Relaxed structures from a DFT study of a vacancy of W beside O on Se's site in free-standing monolayer 2H-WSe2

They can include metastable forms and reference structures, such as a clean host or a free molecule. Learned potentials proposed many of the starting structures, and made any amorphous part.

A slab (OSe71W35, charge -2), relaxed in rev-vdW-DF2:
107
Lattice="19.8263 0 0 -9.9132 17.1701 0 0 0 19" pbc="T T F"
Se -0.003 2.146 7.586
Se 3.229 1.888 7.918
Se 6.591 1.904 7.946
Se -1.689 4.842 7.871
Se 4.956 4.761 7.93
Se 1.68 4.861 7.851
Se -3.318 7.657 7.932
Se -0.003 7.694 7.895
Se 3.316 7.666 7.925
Se -4.957 10.494 7.949
Se -1.654 10.518 7.941
Se 1.659 10.524 7.943
Se -6.611 13.338 7.949
Se 9.891 13.342 7.95
Se -3.298 13.354 7.946
Se -8.223 16.168 7.855
Se -4.922 16.198 7.912
Se 9.918 1.908 7.975
Se 13.243 1.902 7.974
Se 16.583 1.873 7.959
Se 8.261 4.761 7.967
Se 11.568 4.759 7.975
Se 14.868 4.751 7.954
Se 6.61 7.629 7.961
Se 9.912 7.622 7.971
Se 13.215 7.624 7.966
Se 4.96 10.507 7.956
Se 8.256 10.487 7.972
Se 11.561 10.485 7.968
Se 0.008 13.369 7.955
Se 3.316 13.367 7.97
Se 6.626 13.369 7.997
Se -1.641 16.218 7.957
Se 1.662 16.22 7.971
Se 4.973 16.214 7.979
Se 8.424 16.291 8.156
W -1.514 2.923 9.495
W 1.485 2.937 9.463
W 0.001 5.773 9.54
W 4.904 2.848 9.599
W 14.919 2.849 9.639
W 8.241 2.852 9.641
W -3.31 5.75 9.607
W 3.307 5.75 9.591
W 6.593 5.713 9.632
W 13.229 5.714 9.644
W -4.951 8.591 9.635
W -1.652 8.602 9.607
W 1.651 8.603 9.605
W 4.951 8.593 9.631
W 8.258 8.576 9.648
W 11.566 8.576 9.648
W -6.596 11.435 9.636
W -3.304 11.45 9.63
W 9.91 11.443 9.65
W 0.001 11.458 9.628
W 3.305 11.453 9.64
W -4.946 14.313 9.616
W -1.651 14.308 9.635
W 1.654 14.309 9.647
W 11.529 14.285 9.608
W -6.642 17.068 9.562
W -3.307 17.167 9.624
W 0.002 17.167 9.648
W 13.221 0 9.655
W 11.582 2.853 9.654
W 9.912 5.715 9.651
W 6.597 11.435 9.651
W 4.952 14.314 9.667
W 8.297 14.297 9.688
W 6.654 17.097 9.671
O -0.001 2.212 10.497
Se -8.393 16.289 11.121
Se 3.107 1.891 11.177
Se 16.708 1.92 11.246
Se -1.611 4.779 11.235
Se 1.616 4.773 11.225
Se 6.547 1.905 11.3
Se 9.906 1.907 11.324
Se 13.263 1.91 11.329
Se 4.914 4.745 11.286
Se 8.242 4.76 11.319
Se 11.574 4.764 11.328
Se 14.905 4.759 11.309
Se -3.288 7.637 11.302
Se 0 7.632 11.27
Se 3.288 7.631 11.294
Se 6.593 7.619 11.315
Se 9.911 7.623 11.329
Se 13.229 7.625 11.321
Se -4.949 10.496 11.32
Se -1.65 10.495 11.303
Se 1.646 10.492 11.305
Se 4.947 10.487 11.326
Se 8.257 10.485 11.329
Se 11.573 10.489 11.322
Se 6.609 13.342 11.339
Se 9.935 13.344 11.348
Se -6.617 13.368 11.291
Se -3.312 13.358 11.31
Se -0.005 13.355 11.319
Se 3.301 13.351 11.333
Se -4.982 16.222 11.293
Se -1.665 16.217 11.315
Se 1.652 16.217 11.331
Se 4.955 16.22 11.348
Se 8.226 16.189 11.413
